Relaxed structures: P4/nmm SnO(001) on Fm-3m CsF(100)

5 cells of SnO(001) on 4 of CsF(100), with [2-10] along [011]; the film is strained by −0.9% and −0.9% in the plane and +0.9% along its normal. The learned potential PET-MAD placed the film on the substrate, for up to three pairs of terminations. DFT then relaxed up to 6 Å on each side of the interface, with the rest of the substrate held and the rest of the film rigid, and the same atoms of each slab alone.

The interface (28 Cs, 28 F, 50 O and 50 Sn atoms), relaxed in r2SCAN+rVV10:
156
Lattice="8.4155 0 0 0 8.4155 0 0 0 57.6" pbc="T T F"
Cs 4.205 0.002 6.99
Cs 8.413 0.002 6.99
Cs 4.205 4.209 6.99
Cs 8.413 4.209 6.99
F 2.099 2.104 7.101
F 6.307 2.104 7.101
F 2.099 6.312 7.101
F 6.307 6.312 7.101
F 4.207 0.008 9.935
F 8.414 0.008 9.935
F 4.207 4.216 9.935
F 8.414 4.216 9.935
Cs 2.111 2.112 10.005
Cs 6.319 2.112 10.005
Cs 2.111 6.32 10.005
Cs 6.319 6.32 10.005
Cs 0 0 12.993
Cs 4.208 0 12.993
F 2.104 2.104 12.993
F 6.312 2.104 12.993
Cs 0 4.208 12.993
Cs 4.208 4.208 12.993
F 2.104 6.312 12.993
F 6.312 6.312 12.993
F 0 0 15.969
F 4.208 0 15.969
Cs 2.104 2.104 15.969
Cs 6.312 2.104 15.969
F 0 4.208 15.969
F 4.208 4.208 15.969
Cs 2.104 6.312 15.969
Cs 6.312 6.312 15.969
Cs 0 0 18.944
Cs 4.208 0 18.944
F 2.104 2.104 18.944
F 6.312 2.104 18.944
Cs 0 4.208 18.944
Cs 4.208 4.208 18.944
F 2.104 6.312 18.944
F 6.312 6.312 18.944
Cs 2.114 2.079 21.932
Cs 6.308 2.078 21.933
F 0.002 4.189 21.912
Cs 2.115 6.299 21.933
Cs 6.307 6.301 21.933
F 4.212 4.188 21.964
F 0.004 8.397 21.963
F 4.21 8.397 22.001
Cs -0.001 4.173 24.824
F 2.11 2.074 24.855
F 6.318 2.058 24.856
Cs 4.208 4.171 24.919
F 2.096 6.281 24.855
F 6.302 6.267 24.855
Cs 8.415 8.38 24.916
Cs 4.206 8.38 24.988
Sn 1.661 0.759 28.827
Sn 5.03 2.446 28.825
Sn 8.397 4.126 28.839
Sn 3.348 5.806 28.825
Sn 6.719 7.494 28.825
O 5.87 0.766 29.989
O 3.341 1.599 29.989
O 0.819 2.442 29.994
O 6.713 3.288 29.993
O 4.189 4.126 30.004
O 1.666 4.965 29.994
O 7.559 5.811 29.993
O 5.038 6.653 29.987
O 2.508 7.485 29.989
O 8.397 8.334 30.006
Sn 7.552 1.601 31.16
Sn 2.506 3.282 31.158
Sn 5.873 4.971 31.158
Sn 0.826 6.651 31.16
Sn 4.189 8.333 31.151
Sn 1.666 0.76 33.653
Sn 5.032 2.443 33.653
Sn 8.398 4.126 33.653
Sn 3.349 5.809 33.653
Sn 6.715 7.492 33.653
O 5.873 0.76 34.815
O 3.349 1.601 34.815
O 0.824 2.443 34.815
O 6.715 3.284 34.815
O 4.19 4.126 34.815
O 1.666 4.967 34.815
O 7.556 5.809 34.815
O 5.032 6.651 34.815
O 2.507 7.492 34.815
O 8.398 8.334 34.815
Sn 7.556 1.601 35.977
Sn 2.507 3.284 35.977
Sn 5.873 4.967 35.977
Sn 0.824 6.651 35.977
Sn 4.19 8.334 35.977
Sn 1.666 0.76 38.467
Sn 5.032 2.443 38.467
Sn 8.398 4.126 38.467
Sn 3.349 5.809 38.467
Sn 6.715 7.492 38.467
O 5.873 0.76 39.629
O 3.349 1.601 39.629
O 0.824 2.443 39.629
O 6.715 3.284 39.629
O 4.19 4.126 39.629
O 1.666 4.967 39.629
O 7.556 5.809 39.629
O 5.032 6.651 39.629
O 2.507 7.492 39.629
O 8.398 8.334 39.629
Sn 7.556 1.601 40.791
Sn 2.507 3.284 40.791
Sn 5.873 4.967 40.791
Sn 0.824 6.651 40.791
Sn 4.19 8.334 40.791
Sn 1.666 0.76 43.281
Sn 5.032 2.443 43.281
Sn 8.398 4.126 43.281
Sn 3.349 5.809 43.281
Sn 6.715 7.492 43.281
O 5.873 0.76 44.443
O 3.349 1.601 44.443
O 0.824 2.443 44.443
O 6.715 3.284 44.443
O 4.19 4.126 44.443
O 1.666 4.967 44.443
O 7.556 5.809 44.443
O 5.032 6.651 44.443
O 2.507 7.492 44.443
O 8.398 8.334 44.443
Sn 7.556 1.601 45.605
Sn 2.507 3.284 45.605
Sn 5.873 4.967 45.605
Sn 0.824 6.651 45.605
Sn 4.19 8.334 45.605
Sn 1.666 0.766 48.188
Sn 5.033 2.449 48.188
Sn 8.399 4.132 48.188
Sn 3.349 5.815 48.188
Sn 6.716 7.498 48.188
O 3.349 1.608 49.348
O 6.715 3.291 49.348
O 1.665 4.974 49.348
O 5.032 6.657 49.348
O 8.398 8.34 49.348
O 5.874 0.766 49.355
O 0.825 2.449 49.355
O 4.191 4.132 49.355
O 7.557 5.816 49.355
O 2.508 7.499 49.355
Sn 7.558 1.608 50.526
Sn 2.509 3.291 50.526
Sn 5.875 4.974 50.526
Sn 0.826 6.657 50.526
Sn 4.192 8.34 50.526

The strained slab of P4/nmm SnO(001) alone (50 O and 50 Sn atoms), relaxed in r2SCAN+rVV10:
100
Lattice="8.4155 0 0 0 8.4155 0 0 0 35.84" pbc="T T F"
Sn 1.666 0.754 7.062
Sn 5.032 2.437 7.063
Sn 8.399 4.12 7.062
Sn 3.349 5.803 7.063
Sn 6.715 7.486 7.062
O 5.874 0.754 8.231
O 3.349 1.595 8.23
O 0.824 2.437 8.231
O 6.715 3.279 8.231
O 4.191 4.12 8.231
O 1.666 4.961 8.231
O 7.557 5.803 8.231
O 5.032 6.645 8.231
O 2.507 7.486 8.231
O 8.398 8.328 8.231
Sn 7.557 1.595 9.395
Sn 2.508 3.278 9.395
Sn 5.874 4.962 9.395
Sn 0.824 6.644 9.394
Sn 4.19 8.328 9.395
Sn 1.666 0.749 11.948
Sn 5.032 2.432 11.948
Sn 8.398 4.115 11.948
Sn 3.349 5.798 11.948
Sn 6.715 7.481 11.948
O 5.873 0.749 13.11
O 3.349 1.59 13.11
O 0.824 2.432 13.11
O 6.715 3.274 13.11
O 4.19 4.115 13.11
O 1.666 4.957 13.11
O 7.557 5.798 13.11
O 5.032 6.64 13.11
O 2.507 7.481 13.11
O 8.398 8.323 13.11
Sn 7.557 1.59 14.272
Sn 2.507 3.274 14.272
Sn 5.873 4.957 14.272
Sn 0.824 6.64 14.272
Sn 4.19 8.323 14.272
Sn 1.666 0.749 16.762
Sn 5.032 2.432 16.762
Sn 8.398 4.115 16.762
Sn 3.349 5.798 16.762
Sn 6.715 7.481 16.762
O 5.873 0.749 17.924
O 3.349 1.59 17.924
O 0.824 2.432 17.924
O 6.715 3.274 17.924
O 4.19 4.115 17.924
O 1.666 4.957 17.924
O 7.557 5.798 17.924
O 5.032 6.64 17.924
O 2.507 7.481 17.924
O 8.398 8.323 17.924
Sn 7.557 1.59 19.086
Sn 2.507 3.274 19.086
Sn 5.873 4.957 19.086
Sn 0.824 6.64 19.086
Sn 4.19 8.323 19.086
Sn 1.666 0.749 21.576
Sn 5.032 2.432 21.576
Sn 8.398 4.115 21.576
Sn 3.349 5.798 21.576
Sn 6.715 7.481 21.576
O 5.873 0.749 22.738
O 3.349 1.59 22.738
O 0.824 2.432 22.738
O 6.715 3.274 22.738
O 4.19 4.115 22.738
O 1.666 4.957 22.738
O 7.557 5.798 22.738
O 5.032 6.64 22.738
O 2.507 7.481 22.738
O 8.398 8.323 22.738
Sn 7.557 1.59 23.9
Sn 2.507 3.274 23.9
Sn 5.873 4.957 23.9
Sn 0.824 6.64 23.9
Sn 4.19 8.323 23.9
Sn 1.667 0.755 26.482
Sn 5.033 2.438 26.482
Sn 8.399 4.121 26.482
Sn 3.35 5.804 26.482
Sn 6.716 7.488 26.482
O 5.874 0.755 27.65
O 3.349 1.597 27.643
O 0.825 2.438 27.65
O 6.715 3.28 27.643
O 4.191 4.122 27.65
O 1.666 4.963 27.643
O 7.558 5.805 27.65
O 5.032 6.646 27.643
O 2.508 7.488 27.65
O 8.398 8.329 27.643
Sn 7.558 1.597 28.821
Sn 2.509 3.28 28.821
Sn 5.875 4.963 28.821
Sn 0.826 6.646 28.821
Sn 4.192 8.329 28.821
